Relaxed surfaces of CdCuAlTe3 (I-42d)

Miller indices refer to the conventional cell with roughly a = 6.2 Å, c = 36.9 Å. A slab's termination, or an adsorbate's site, needn't be the most stable one. Unless it was free, the lattice is the bulk crystal's, which may come from another functional.

A (110) slab (12 Al, 12 Cd, 12 Cu and 36 Te atoms), relaxed in r2SCAN+rVV10:
72
Lattice="8.6976 0 0 -4.3488 18.6349 0 0 0 25.3297" pbc="T T F"
Te 4.19 4.612 6.909
Te 0.014 11.207 6.851
Te -0.004 16.842 6.94
Te 4.33 16.874 6.888
Te -0.079 4.688 7.242
Te 4.361 11.124 7.176
Cd -2.012 9.724 7.848
Cd 2.035 9.707 7.81
Al -2.204 15.806 7.778
Cu 2.193 15.84 7.801
Cu 2.131 3.561 7.915
Al 6.288 3.752 8.024
Cu 4.538 5.737 9.177
Cu 0.03 12.282 9.181
Cd -0.016 18.491 9.203
Cd 4.276 18.478 9.189
Te 2.379 7.438 9.348
Al 0.116 6.09 9.432
Te 6.54 7.451 9.437
Al 4.336 12.481 9.385
Te 2.099 13.897 9.42
Te 2.131 1.602 9.493
Te 6.474 1.643 9.516
Te -2.086 13.855 9.479
Te 0.01 10.969 11.439
Te 4.374 4.573 11.517
Te -0.017 16.84 11.52
Te 4.368 16.801 11.498
Cu 6.543 3.155 11.613
Te -0.009 4.608 11.644
Cd 2.22 9.207 11.577
Te 4.371 11.029 11.587
Cu -2.153 15.38 11.562
Al 2.163 15.367 11.608
Al 2.171 3.072 11.666
Cd 6.514 9.221 11.655
Te 6.546 1.712 13.743
Al 4.337 6.05 13.722
Al -0.004 12.39 13.663
Cu 4.368 12.473 13.717
Te -2.183 13.925 13.686
Cd 4.34 18.538 13.675
Cu 0.021 6.062 13.767
Te 2.157 7.522 13.81
Te 6.543 7.484 13.831
Te 2.199 13.89 13.812
Cd 0.046 18.524 13.753
Te 2.184 1.652 13.891
Te -0.044 10.919 15.836
Te 4.299 10.96 15.813
Al 6.51 3.164 15.945
Te 0.088 4.538 15.851
Te 4.273 4.579 15.91
Al -2.058 15.407 15.898
Te 4.366 16.769 15.893
Te 0.205 16.755 15.981
Cu 2.204 2.965 16.148
Cd 2.159 9.173 16.127
Cd 6.45 9.16 16.14
Cu 2.363 15.054 16.152
Al 4.113 13.069 17.306
Cu -0.043 12.879 17.415
Cd 0.162 0.407 17.482
Cd 4.21 0.389 17.52
Cu 4.367 6.523 17.528
Al -0.03 6.489 17.552
Te -2.254 14.006 18.088
Te 6.536 1.807 18.154
Te 2.171 7.524 18.39
Te 6.505 7.557 18.442
Te 2.016 13.929 18.421
Te 2.188 1.89 18.478

A (105) slab (12 Al, 12 Cd, 12 Cu and 36 Te atoms), relaxed in r2SCAN+rVV10 with the first 29 atoms held:
72
Lattice="6.1501 0 0 -3.0751 24.159 0 0 0 28.3601" pbc="T T F"
Cd 3.075 12.417 11.606
Te -1.519 14.739 11.566
Te 4.584 10.064 11.682
Cu 3.075 7.982 11.934
Te 4.558 5.888 12.199
Cu 3.075 3.793 12.464
Te 4.584 1.712 12.716
Te 1.556 21.195 12.832
Cd 0 23.518 12.792
Al 0 19.096 13.13
Te 1.538 16.954 13.427
Cu 0 14.894 13.65
Te 1.519 12.819 13.894
Te 1.566 8.131 14.025
Cd 0 10.46 13.978
Al 0 6.038 14.316
Te 1.592 3.931 14.571
Al 0 1.824 14.826
Te -1.509 23.89 15.116
Te -1.556 19.202 15.248
Cd 3.075 21.561 15.164
Cu 3.075 17.126 15.492
Te -1.538 15.067 15.714
Al 3.075 12.925 16.012
Cd 3.075 8.503 16.35
Te 4.631 10.825 16.31
Te 4.584 6.15 16.426
Cu 3.075 4.068 16.678
Te 4.558 1.974 16.943
Te 4.903 9.669 7.196
Te 4.87 5.626 7.769
Te 4.589 0.922 7.972
Cu 3.211 11.042 8.206
Cu 3.608 7.779 8.287
Te 1.632 20.86 8.402
Cd 3.507 3.415 8.589
Te 1.956 16.856 8.888
Al 0.429 22.982 9.016
Te 1.364 12.122 9.35
Al -0.108 9.895 9.494
Cu 0.568 18.881 9.526
Cd 0.433 14.764 9.648
Te 1.609 7.878 9.837
Al -0.025 5.804 10.027
Cd -0.04 1.34 10.342
Te 1.502 3.668 10.43
Te -1.647 23.088 10.543
Cu 2.911 20.971 10.631
Te -1.508 19.02 10.973
Al 3.091 16.886 11.236
Cu -0.071 24.105 17.247
Te 1.416 21.962 17.414
Te 1.491 17.259 17.513
Cd -0.066 19.569 17.632
Al -0.019 15.109 17.922
Te 1.555 13.003 18.172
Cu -0.16 11.04 18.511
Te 1.427 8.93 18.599
Te 1.521 4.181 18.719
Cd -0.022 6.502 18.805
Al -2.681 22.079 18.946
Al -0.051 2.065 19.146
Cd 3.519 17.45 19.348
Te 1.689 0.051 19.46
Cu 3.618 13.185 19.633
Te -1.594 19.99 19.998
Al 3.51 9.051 20.12
Te -1.22 15.276 20.216
Cd 3.548 4.39 20.582
Te 4.695 11.193 20.728
Te 4.58 6.937 21.149
Te 4.84 2.145 21.345

A (106) slab (20 Al, 20 Cd, 20 Cu and 60 Te atoms), relaxed in r2SCAN+rVV10:
120
Lattice="6.1501 0 0 0 52.4471 0 0 0 23.4618" pbc="T T F"
Te 4.509 21.771 6.781
Te 4.421 34.94 6.779
Te 4.815 39.597 7.048
Te 4.512 8.495 7.121
Te 4.697 26.451 7.135
Te 4.619 43.69 7.25
Te 4.403 47.871 7.18
Te 4.629 4.255 7.252
Te 4.834 13.241 7.299
Te 4.565 17.453 7.275
Te 4.61 30.652 7.287
Te 4.843 0.162 7.368
Cd 3.388 24.04 7.736
Cd 3.401 37.302 7.716
Cu 3.509 19.687 7.775
Cu 3.455 32.862 7.789
Cd 3.472 10.957 7.944
Al 3.436 6.329 8.047
Cu 3.54 15.291 8.014
Cu 3.519 2.188 8.146
Al 3.477 28.45 8.076
Al 3.359 45.734 8.149
Cd 3.424 50.392 8.055
Al 3.997 41.481 8.611
Cd 5.883 35.102 9.107
Te 1.428 19.599 9.236
Cd 5.871 21.843 9.189
Te 1.399 32.831 9.246
Al 6.029 17.445 9.379
Cu 5.884 26.335 9.434
Al 6.099 30.67 9.443
Cu 5.866 4.247 9.509
Cd 6.079 8.755 9.487
Te 1.537 15.347 9.545
Te 1.354 28.409 9.543
Te 1.258 37.491 9.502
Cu 5.756 39.677 9.458
Cu 5.779 43.347 9.543
Cd 6.054 48.067 9.497
Te 1.446 2.26 9.601
Te 1.367 6.323 9.582
Al 6.084 13.247 9.573
Te 1.319 24.265 9.555
Te 1.513 41.517 9.622
Te 1.284 45.596 9.638
Al 6.032 0.144 9.68
Te 1.463 11.083 9.798
Te 1.394 50.386 9.891
Cd 2.961 19.756 11.542
Cu 3.01 28.455 11.52
Cd 2.972 32.918 11.535
Cu 3.063 15.327 11.625
Te 4.551 17.441 11.605
Te 4.472 26.33 11.608
Te 4.517 30.57 11.577
Al 2.828 37.294 11.579
Te 4.536 4.255 11.744
Te 4.508 13.177 11.731
Te 4.536 22.099 11.718
Al 2.897 24.148 11.656
Te 4.531 35.268 11.658
Te 4.494 39.401 11.731
Al 2.897 2.206 11.806
Cu 3.063 11.027 11.837
Te 4.531 43.533 11.804
Te 4.472 0.024 11.854
Cd 2.961 6.598 11.92
Te 4.551 8.913 11.857
Al 2.828 41.507 11.883
Cd 2.972 45.883 11.927
Te 4.517 48.231 11.884
Cu 3.01 50.347 11.942
Te 1.394 28.415 13.571
Te 1.463 15.271 13.664
Al 6.032 26.21 13.782
Te 1.284 33.205 13.824
Te 1.513 37.284 13.84
Te 1.319 2.089 13.907
Te 1.537 11.007 13.917
Al 6.084 13.107 13.888
Te 1.367 20.031 13.88
Te 1.446 24.094 13.861
Cu 5.779 35.454 13.918
Te 1.354 50.392 13.919
Cu 5.884 0.019 14.028
Cd 6.079 17.599 13.975
Cu 5.866 22.107 13.953
Cd 6.054 30.735 13.965
Cu 5.756 39.125 14.004
Te 1.258 41.31 13.96
Al 6.099 48.131 14.019
Al 6.029 8.909 14.082
Te 1.428 6.755 14.226
Te 1.399 45.97 14.216
Cd 5.871 4.511 14.273
Cd 5.883 43.7 14.355
Al 3.997 37.32 14.851
Cu 3.519 24.166 15.316
Al 3.359 33.067 15.313
Cu 3.54 11.063 15.448
Al 3.436 20.025 15.414
Cd 3.424 28.409 15.407
Al 3.477 50.351 15.386
Cd 3.472 15.397 15.518
Cd 3.388 2.314 15.726
Cu 3.509 6.667 15.687
Cd 3.401 41.499 15.746
Cu 3.455 45.939 15.673
Te 4.843 26.192 16.094
Te 4.565 8.901 16.187
Te 4.834 13.113 16.162
Te 4.629 22.099 16.21
Te 4.619 35.111 16.212
Te 4.61 48.149 16.174
Te 4.512 17.859 16.341
Te 4.403 30.93 16.282
Te 4.697 52.35 16.327
Te 4.815 39.204 16.414
Te 4.509 4.583 16.681
Te 4.421 43.861 16.682

A (001) slab (4 Al, 4 Cd, 4 Cu and 12 Te atoms), relaxed in r2SCAN+rVV10 with the first 14 atoms held:
24
Lattice="6.1501 0 0 0 6.1501 0 0 0 33.0149" pbc="T T F"
Te 4.613 1.592 11.849
Te 1.538 4.558 11.849
Al 3.075 0 13.311
Cu 0 3.075 13.296
Te 1.519 1.566 14.741
Te 4.631 4.584 14.741
Cd 0 0 16.507
Cd 3.075 3.075 16.507
Te 4.584 1.519 18.274
Te 1.566 4.631 18.274
Cu 3.075 0 19.719
Al 0 3.075 19.703
Te 1.592 1.538 21.166
Te 4.558 4.613 21.166
Cd 0 3.075 8.588
Te 1.797 1.224 8.858
Te 4.353 4.927 8.858
Cu 3.075 3.075 10.299
Al 0 0 10.39
Al 0 0 22.633
Cu 3.075 3.075 22.733
Te 4.342 1.2 24.162
Cd 0 3.075 24.194
Te 1.808 4.95 24.162
